Relaxed structures from a DFT study of atomic H adsorbed on Al-terminated θ-CuAl2(001) precovered with 10.9 F per nm²

They can include metastable forms and reference structures, such as a clean host or a free molecule. Learned potentials proposed many of the starting structures, and made any amorphous part.

A slab (Al64Cu24F16H), relaxed in rev-vdW-DF2 with the first 48 atoms held:
105
Lattice="12.0884 0 0 0 12.0884 0 0 0 22.5" pbc="T T F"
Al 3.979 0.957 6
Al 10.023 0.957 6
Al 0.957 2.065 6
Al 7.001 2.065 6
Al 5.088 3.979 6
Al 11.132 3.979 6
Al 2.065 5.088 6
Al 8.11 5.088 6
Al 3.979 7.001 6
Al 10.023 7.001 6
Al 0.957 8.11 6
Al 7.001 8.11 6
Al 5.088 10.023 6
Al 11.132 10.023 6
Al 2.065 11.132 6
Al 8.11 11.132 6
Cu 0 0 7.218
Cu 6.044 0 7.218
Cu 3.022 3.022 7.218
Cu 9.066 3.022 7.218
Cu 0 6.044 7.218
Cu 6.044 6.044 7.218
Cu 3.022 9.066 7.218
Cu 9.066 9.066 7.218
Al 2.065 0.957 8.435
Al 8.11 0.957 8.435
Al 5.088 2.065 8.435
Al 11.132 2.065 8.435
Al 0.957 3.979 8.435
Al 7.001 3.979 8.435
Al 3.979 5.088 8.435
Al 10.023 5.088 8.435
Al 2.065 7.001 8.435
Al 8.11 7.001 8.435
Al 5.088 8.11 8.435
Al 11.132 8.11 8.435
Al 0.957 10.023 8.435
Al 7.001 10.023 8.435
Al 3.979 11.132 8.435
Al 10.023 11.132 8.435
Cu 0 0 9.653
Cu 6.044 0 9.653
Cu 3.022 3.022 9.653
Cu 9.066 3.022 9.653
Cu 0 6.044 9.653
Cu 6.044 6.044 9.653
Cu 3.022 9.066 9.653
Cu 9.066 9.066 9.653
Al 11.207 3.859 10.726
Al 2.189 5.233 10.689
Al 8.147 5.17 10.661
Al 5.169 9.919 10.748
Al 11.145 10.011 10.691
Al 2.082 11.138 10.736
Al 3.984 0.974 10.822
Al 5.146 3.91 10.785
Al 10.032 7.035 10.777
Al 10.07 0.928 10.948
Al 7.092 1.919 10.938
Al 7.077 8.024 10.949
Al 0.955 8.089 10.918
Al 8.161 11.12 10.857
Al 1.067 1.982 10.973
Al 4.078 7.115 10.975
Cu 6.023 5.997 12.071
Cu 11.965 6.114 12.071
Cu 9.101 8.965 12.115
Cu 2.938 9.062 12.066
Cu 0.089 12.059 12.099
Cu 9.157 2.91 12.163
Cu 3.106 3.065 12.152
Cu 6.111 11.976 12.163
Al 7.061 3.92 12.838
Al 0.93 4.074 12.779
Al 9.855 5.172 12.796
Al 3.914 11.165 12.841
Al 3.949 5.095 13.176
Al 10.708 10.512 13.241
Al 5.06 1.809 13.329
Al 7.137 10.04 13.266
Al 1.343 10.382 13.436
Al 2.434 1.085 13.6
Al 11.766 1.771 13.632
Al 11.544 7.993 13.655
Al 8.944 1.246 13.931
F 5.798 8.972 13.911
H 0.011 3.418 14.035
F 2.636 6.128 13.967
F 6.094 3.072 14.152
F 9.01 5.995 14.167
Al 5.548 7.149 14.177
Al 2.482 7.976 14.198
F 9.544 11.584 14.164
Al 8.63 7.847 14.265
F 3.916 1.578 14.749
F 1.12 1.424 14.819
F 4.89 5.49 14.785
F 10.478 1.693 14.894
F 0.824 7.524 14.854
F 8.01 9.51 14.875
F 2.051 9.635 15.018
F 7.729 1.185 15.083
F 7.094 7.188 15.129
F 4.052 7.819 15.108
F 10.236 7.893 15.092

A slab (Al64Cu24F16H), relaxed in rev-vdW-DF2 with the first 48 atoms held:
105
Lattice="12.0884 0 0 0 12.0884 0 0 0 22.5" pbc="T T F"
Al 3.979 0.957 6
Al 10.023 0.957 6
Al 0.957 2.065 6
Al 7.001 2.065 6
Al 5.088 3.979 6
Al 11.132 3.979 6
Al 2.065 5.088 6
Al 8.11 5.088 6
Al 3.979 7.001 6
Al 10.023 7.001 6
Al 0.957 8.11 6
Al 7.001 8.11 6
Al 5.088 10.023 6
Al 11.132 10.023 6
Al 2.065 11.132 6
Al 8.11 11.132 6
Cu 0 0 7.218
Cu 6.044 0 7.218
Cu 3.022 3.022 7.218
Cu 9.066 3.022 7.218
Cu 0 6.044 7.218
Cu 6.044 6.044 7.218
Cu 3.022 9.066 7.218
Cu 9.066 9.066 7.218
Al 2.065 0.957 8.435
Al 8.11 0.957 8.435
Al 5.088 2.065 8.435
Al 11.132 2.065 8.435
Al 0.957 3.979 8.435
Al 7.001 3.979 8.435
Al 3.979 5.088 8.435
Al 10.023 5.088 8.435
Al 2.065 7.001 8.435
Al 8.11 7.001 8.435
Al 5.088 8.11 8.435
Al 11.132 8.11 8.435
Al 0.957 10.023 8.435
Al 7.001 10.023 8.435
Al 3.979 11.132 8.435
Al 10.023 11.132 8.435
Cu 0 0 9.653
Cu 6.044 0 9.653
Cu 3.022 3.022 9.653
Cu 9.066 3.022 9.653
Cu 0 6.044 9.653
Cu 6.044 6.044 9.653
Cu 3.022 9.066 9.653
Cu 9.066 9.066 9.653
Al 2.123 5.221 10.626
Al 11.204 3.86 10.719
Al 8.126 5.152 10.677
Al 5.24 9.892 10.702
Al 11.21 9.945 10.7
Al 2.108 11.125 10.725
Al 3.99 0.971 10.789
Al 5.149 3.877 10.762
Al 10.008 7.023 10.762
Al 8.218 11.15 10.824
Al 7.094 1.97 10.906
Al 4.026 7.103 10.855
Al 10.117 0.955 10.997
Al 1.043 1.962 10.95
Al 7.093 7.986 11.04
Al 1.016 8.063 10.987
Cu 3.086 2.983 12.117
Cu 5.914 5.977 12.11
Cu 11.953 6.095 12.077
Cu 9.139 8.976 12.11
Cu 3.053 9.069 12.072
Cu 0.135 12.006 12.129
Cu 6.234 12.072 12.142
Cu 9.123 2.949 12.153
Al 0.928 4.033 12.748
Al 3.685 5.214 12.803
Al 9.835 5.171 12.791
Al 4.121 11.2 12.774
Al 7.013 3.949 12.854
Al 10.466 10.756 13.122
Al 5.071 1.853 13.291
Al 7.291 10.208 13.285
Al 1.72 10.627 13.441
Al 2.48 1.108 13.627
Al 11.799 1.731 13.641
Al 11.394 7.874 13.665
Al 5.49 7.585 13.809
Al 8.908 1.448 14.021
H 0.012 3.398 13.998
F 5.798 9.361 14.004
F 8.85 5.962 14.103
F 2.739 6.073 14.116
Al 2.479 7.954 14.139
F 6.022 3.147 14.169
Al 8.554 7.824 14.203
F 9.391 11.73 14.213
F 11.456 9.673 14.274
F 3.955 1.552 14.743
F 0.793 7.543 14.745
F 1.153 1.472 14.838
F 10.519 1.747 14.913
F 6.939 7.311 14.941
F 8.097 9.524 14.87
F 4.117 7.825 15.027
F 2.048 9.625 14.968
F 10.149 7.735 15.079
F 7.78 1.469 15.255

A slab (Al64Cu24F16H), relaxed in rev-vdW-DF2 with the first 48 atoms held:
105
Lattice="12.0884 0 0 0 12.0884 0 0 0 22.5" pbc="T T F"
Al 3.979 0.957 6
Al 10.023 0.957 6
Al 0.957 2.065 6
Al 7.001 2.065 6
Al 5.088 3.979 6
Al 11.132 3.979 6
Al 2.065 5.088 6
Al 8.11 5.088 6
Al 3.979 7.001 6
Al 10.023 7.001 6
Al 0.957 8.11 6
Al 7.001 8.11 6
Al 5.088 10.023 6
Al 11.132 10.023 6
Al 2.065 11.132 6
Al 8.11 11.132 6
Cu 0 0 7.218
Cu 6.044 0 7.218
Cu 3.022 3.022 7.218
Cu 9.066 3.022 7.218
Cu 0 6.044 7.218
Cu 6.044 6.044 7.218
Cu 3.022 9.066 7.218
Cu 9.066 9.066 7.218
Al 2.065 0.957 8.435
Al 8.11 0.957 8.435
Al 5.088 2.065 8.435
Al 11.132 2.065 8.435
Al 0.957 3.979 8.435
Al 7.001 3.979 8.435
Al 3.979 5.088 8.435
Al 10.023 5.088 8.435
Al 2.065 7.001 8.435
Al 8.11 7.001 8.435
Al 5.088 8.11 8.435
Al 11.132 8.11 8.435
Al 0.957 10.023 8.435
Al 7.001 10.023 8.435
Al 3.979 11.132 8.435
Al 10.023 11.132 8.435
Cu 0 0 9.653
Cu 6.044 0 9.653
Cu 3.022 3.022 9.653
Cu 9.066 3.022 9.653
Cu 0 6.044 9.653
Cu 6.044 6.044 9.653
Cu 3.022 9.066 9.653
Cu 9.066 9.066 9.653
Al 5.114 3.928 10.697
Al 11.101 3.933 10.734
Al 3.914 7.027 10.738
Al 5.279 9.851 10.682
Al 11.248 9.927 10.731
Al 2.156 11.182 10.689
Al 7.02 2.02 10.817
Al 1.958 5.1 10.788
Al 9.931 6.973 10.775
Al 8.262 11.165 10.774
Al 4.069 1.056 10.864
Al 0.963 2.033 10.876
Al 8.07 5.062 10.876
Al 10.142 1.011 11.014
Al 1.02 7.997 11.045
Al 7.149 7.945 11.071
Cu 9.002 2.964 12.057
Cu 2.989 3.085 12.132
Cu 5.846 6.042 12.115
Cu 9.165 9.02 12.107
Cu 3.067 9.083 12.066
Cu 0.158 12.018 12.091
Cu 6.301 12.06 12.091
Cu 11.754 6.047 12.162
Al 4.18 11.186 12.697
Al 3.65 5.35 12.811
Al 6.663 3.879 12.933
Al 0.632 3.957 12.93
Al 10.407 10.907 13.119
Al 7.341 10.267 13.287
Al 9.919 4.774 13.357
Al 1.777 10.808 13.424
H 3.524 3.015 13.621
Al 11.309 8.006 13.614
Al 5.393 7.749 13.745
Al 0.386 1.594 13.819
Al 3.349 1.227 13.877
Al 6.409 1.559 13.907
F 5.791 9.504 14.032
F 8.756 5.969 14.095
F 2.674 6.156 14.125
Al 8.498 7.815 14.144
Al 2.413 8.056 14.129
Al 9.474 1.928 14.186
F 9.501 12.005 14.214
F 11.34 9.787 14.277
F 0.726 7.677 14.707
F 8.12 9.585 14.846
F 9.74 3.694 14.891
F 6.863 7.399 14.871
F 1.991 9.77 14.929
F 1.876 1.444 14.98
F 4.864 1.384 14.973
F 11.091 1.57 15.034
F 10.087 7.759 15.034
F 4.05 7.949 15.025
F 7.893 1.598 15.08

A slab (Al64Cu24F16H), relaxed in rev-vdW-DF2 with the first 48 atoms held:
105
Lattice="12.0884 0 0 0 12.0884 0 0 0 22.5" pbc="T T F"
Al 3.979 0.957 6
Al 10.023 0.957 6
Al 0.957 2.065 6
Al 7.001 2.065 6
Al 5.088 3.979 6
Al 11.132 3.979 6
Al 2.065 5.088 6
Al 8.11 5.088 6
Al 3.979 7.001 6
Al 10.023 7.001 6
Al 0.957 8.11 6
Al 7.001 8.11 6
Al 5.088 10.023 6
Al 11.132 10.023 6
Al 2.065 11.132 6
Al 8.11 11.132 6
Cu 0 0 7.218
Cu 6.044 0 7.218
Cu 3.022 3.022 7.218
Cu 9.066 3.022 7.218
Cu 0 6.044 7.218
Cu 6.044 6.044 7.218
Cu 3.022 9.066 7.218
Cu 9.066 9.066 7.218
Al 2.065 0.957 8.435
Al 8.11 0.957 8.435
Al 5.088 2.065 8.435
Al 11.132 2.065 8.435
Al 0.957 3.979 8.435
Al 7.001 3.979 8.435
Al 3.979 5.088 8.435
Al 10.023 5.088 8.435
Al 2.065 7.001 8.435
Al 8.11 7.001 8.435
Al 5.088 8.11 8.435
Al 11.132 8.11 8.435
Al 0.957 10.023 8.435
Al 7.001 10.023 8.435
Al 3.979 11.132 8.435
Al 10.023 11.132 8.435
Cu 0 0 9.653
Cu 6.044 0 9.653
Cu 3.022 3.022 9.653
Cu 9.066 3.022 9.653
Cu 0 6.044 9.653
Cu 6.044 6.044 9.653
Cu 3.022 9.066 9.653
Cu 9.066 9.066 9.653
Al 2.124 5.216 10.63
Al 5.149 3.888 10.741
Al 5.245 9.882 10.687
Al 11.221 9.934 10.709
Al 2.135 11.158 10.72
Al 4.033 1.005 10.841
Al 11.1 3.954 10.81
Al 8.083 5.067 10.841
Al 9.961 6.976 10.781
Al 8.235 11.166 10.798
Al 0.995 2.001 10.908
Al 7.09 2 10.873
Al 4.016 7.1 10.852
Al 10.119 1.014 11.009
Al 7.119 7.949 11.043
Al 1.019 8.031 11.003
Cu 3.076 2.98 12.124
Cu 9.075 3.032 12.138
Cu 5.891 5.984 12.12
Cu 11.866 6.059 12.1
Cu 9.134 9.001 12.084
Cu 3.057 9.08 12.07
Cu 0.12 12.01 12.116
Cu 6.242 12.065 12.099
Al 0.947 4.02 12.751
Al 3.697 5.199 12.843
Al 4.157 11.199 12.779
Al 6.862 3.869 13.029
Al 10.424 10.797 13.118
Al 5.257 1.948 13.344
Al 7.284 10.237 13.275
Al 10.069 4.912 13.402
Al 1.739 10.689 13.424
Al 11.33 7.897 13.642
Al 2.671 1.143 13.711
Al 11.966 1.631 13.739
Al 5.411 7.655 13.777
F 8.685 6.033 13.88
H 0.127 3.298 14.007
F 5.761 9.425 14.005
Al 8.98 1.578 14.052
F 2.705 6.101 14.102
Al 8.479 7.826 14.141
Al 2.428 7.981 14.127
F 9.313 11.803 14.157
F 11.359 9.691 14.278
F 0.742 7.582 14.711
F 4.117 1.594 14.799
F 8.078 9.545 14.839
F 1.309 1.429 14.919
F 10.619 1.661 14.921
F 6.865 7.359 14.901
F 1.992 9.667 14.94
F 10.448 4.52 15.003
F 10.065 7.696 15.016
F 4.059 7.874 15.023
F 7.827 1.643 15.267

A slab (Al64Cu24F16H), relaxed in rev-vdW-DF2 with the first 48 atoms held:
105
Lattice="12.0884 0 0 0 12.0884 0 0 0 22.5" pbc="T T F"
Al 3.979 0.957 6
Al 10.023 0.957 6
Al 0.957 2.065 6
Al 7.001 2.065 6
Al 5.088 3.979 6
Al 11.132 3.979 6
Al 2.065 5.088 6
Al 8.11 5.088 6
Al 3.979 7.001 6
Al 10.023 7.001 6
Al 0.957 8.11 6
Al 7.001 8.11 6
Al 5.088 10.023 6
Al 11.132 10.023 6
Al 2.065 11.132 6
Al 8.11 11.132 6
Cu 0 0 7.218
Cu 6.044 0 7.218
Cu 3.022 3.022 7.218
Cu 9.066 3.022 7.218
Cu 0 6.044 7.218
Cu 6.044 6.044 7.218
Cu 3.022 9.066 7.218
Cu 9.066 9.066 7.218
Al 2.065 0.957 8.435
Al 8.11 0.957 8.435
Al 5.088 2.065 8.435
Al 11.132 2.065 8.435
Al 0.957 3.979 8.435
Al 7.001 3.979 8.435
Al 3.979 5.088 8.435
Al 10.023 5.088 8.435
Al 2.065 7.001 8.435
Al 8.11 7.001 8.435
Al 5.088 8.11 8.435
Al 11.132 8.11 8.435
Al 0.957 10.023 8.435
Al 7.001 10.023 8.435
Al 3.979 11.132 8.435
Al 10.023 11.132 8.435
Cu 0 0 9.653
Cu 6.044 0 9.653
Cu 3.022 3.022 9.653
Cu 9.066 3.022 9.653
Cu 0 6.044 9.653
Cu 6.044 6.044 9.653
Cu 3.022 9.066 9.653
Cu 9.066 9.066 9.653
Al 11.103 3.9 10.732
Al 5.104 3.953 10.71
Al 2.092 5.193 10.655
Al 5.268 9.865 10.677
Al 11.234 9.915 10.75
Al 2.144 11.173 10.689
Al 8.281 11.253 10.687
Al 4.051 1.042 10.823
Al 6.987 2.063 10.779
Al 3.972 7.05 10.754
Al 9.919 6.955 10.784
Al 8.059 5.03 10.888
Al 10.171 1.012 11.031
Al 0.984 2.006 10.959
Al 7.135 7.939 11.01
Al 1.007 8.018 11.075
Cu 6.247 0.061 12.06
Cu 8.967 2.891 12.052
Cu 3.026 3.068 12.147
Cu 11.747 6.016 12.131
Cu 9.136 8.979 12.142
Cu 3.104 9.068 12.082
Cu 0.122 12.009 12.12
Cu 5.916 6.089 12.176
Al 4.153 11.203 12.683
Al 0.84 4.079 12.76
Al 3.688 5.346 12.808
Al 7.133 10.114 12.853
Al 6.632 3.894 12.958
Al 10.341 10.839 13.127
Al 9.99 4.639 13.306
Al 5.056 8.068 13.342
Al 1.729 10.727 13.378
Al 11.333 7.984 13.555
H 3.507 2.857 13.67
Al 0.494 1.382 13.942
Al 6.456 1.573 13.925
Al 3.462 1.151 13.989
Al 8.511 7.497 13.983
F 8.76 5.705 14.088
F 2.684 6.16 14.112
Al 2.364 8.039 14.143
F 6.005 9.446 14.13
Al 9.506 1.797 14.156
F 9.439 11.924 14.229
F 0.569 3.199 14.317
F 11.298 9.74 14.285
F 0.703 7.632 14.709
F 9.918 3.542 14.825
F 10.128 7.598 14.873
F 4.006 8.041 14.943
F 1.93 9.751 14.912
F 11.123 1.372 15.02
F 1.96 1.242 15.081
F 4.966 1.327 15.064
F 7.928 1.579 15.086
F 7.397 7.637 15.23

A slab (Al64Cu24F16), relaxed in rev-vdW-DF2 with the first 48 atoms held:
104
Lattice="12.0884 0 0 0 12.0884 0 0 0 22.5" pbc="T T F"
Al 3.979 0.957 6
Al 10.023 0.957 6
Al 0.957 2.065 6
Al 7.001 2.065 6
Al 5.088 3.979 6
Al 11.132 3.979 6
Al 2.065 5.088 6
Al 8.11 5.088 6
Al 3.979 7.001 6
Al 10.023 7.001 6
Al 0.957 8.11 6
Al 7.001 8.11 6
Al 5.088 10.023 6
Al 11.132 10.023 6
Al 2.065 11.132 6
Al 8.11 11.132 6
Cu 0 0 7.218
Cu 6.044 0 7.218
Cu 3.022 3.022 7.218
Cu 9.066 3.022 7.218
Cu 0 6.044 7.218
Cu 6.044 6.044 7.218
Cu 3.022 9.066 7.218
Cu 9.066 9.066 7.218
Al 2.065 0.957 8.435
Al 8.11 0.957 8.435
Al 5.088 2.065 8.435
Al 11.132 2.065 8.435
Al 0.957 3.979 8.435
Al 7.001 3.979 8.435
Al 3.979 5.088 8.435
Al 10.023 5.088 8.435
Al 2.065 7.001 8.435
Al 8.11 7.001 8.435
Al 5.088 8.11 8.435
Al 11.132 8.11 8.435
Al 0.957 10.023 8.435
Al 7.001 10.023 8.435
Al 3.979 11.132 8.435
Al 10.023 11.132 8.435
Cu 0 0 9.653
Cu 6.044 0 9.653
Cu 3.022 3.022 9.653
Cu 9.066 3.022 9.653
Cu 0 6.044 9.653
Cu 6.044 6.044 9.653
Cu 3.022 9.066 9.653
Cu 9.066 9.066 9.653
Al 11.213 3.862 10.705
Al 8.152 5.168 10.683
Al 5.17 9.912 10.747
Al 11.15 10.02 10.693
Al 2.072 11.14 10.736
Al 3.981 0.976 10.821
Al 5.125 3.922 10.779
Al 2.091 5.141 10.791
Al 10.029 7.036 10.795
Al 7.075 1.93 10.925
Al 4.012 7.059 10.929
Al 0.962 8.081 10.907
Al 8.166 11.134 10.853
Al 10.088 0.948 10.98
Al 1.061 2.01 10.961
Al 7.085 8.017 10.961
Cu 0.102 0.026 12.127
Cu 5.989 6.005 12.068
Cu 11.97 6.124 12.075
Cu 9.114 8.988 12.116
Cu 2.936 9.053 12.064
Cu 9.118 2.928 12.157
Cu 3.086 3.069 12.155
Cu 6.1 11.985 12.161
Al 9.907 5.136 12.839
Al 3.905 11.168 12.837
Al 7.033 3.934 12.851
Al 0.782 4.05 12.962
Al 3.925 5.098 13.189
Al 10.71 10.559 13.242
Al 5.027 1.806 13.343
Al 7.131 10.047 13.262
Al 1.345 10.396 13.433
Al 2.392 1.08 13.609
Al 11.535 8.021 13.641
Al 11.803 1.906 13.712
F 5.797 8.975 13.909
Al 8.973 1.279 13.952
F 2.624 6.135 13.984
F 6.069 3.071 14.155
F 9.023 5.995 14.164
Al 5.54 7.151 14.177
Al 2.472 7.984 14.204
F 9.562 11.616 14.191
Al 8.632 7.848 14.254
F 3.9 1.561 14.759
F 4.88 5.495 14.791
F 0.808 7.541 14.847
F 1.128 1.386 14.891
F 10.476 1.752 14.935
F 8.007 9.515 14.864
F 2.044 9.645 15.019
F 7.734 1.206 15.077
F 7.096 7.187 15.115
F 4.047 7.828 15.108
F 10.235 7.91 15.083
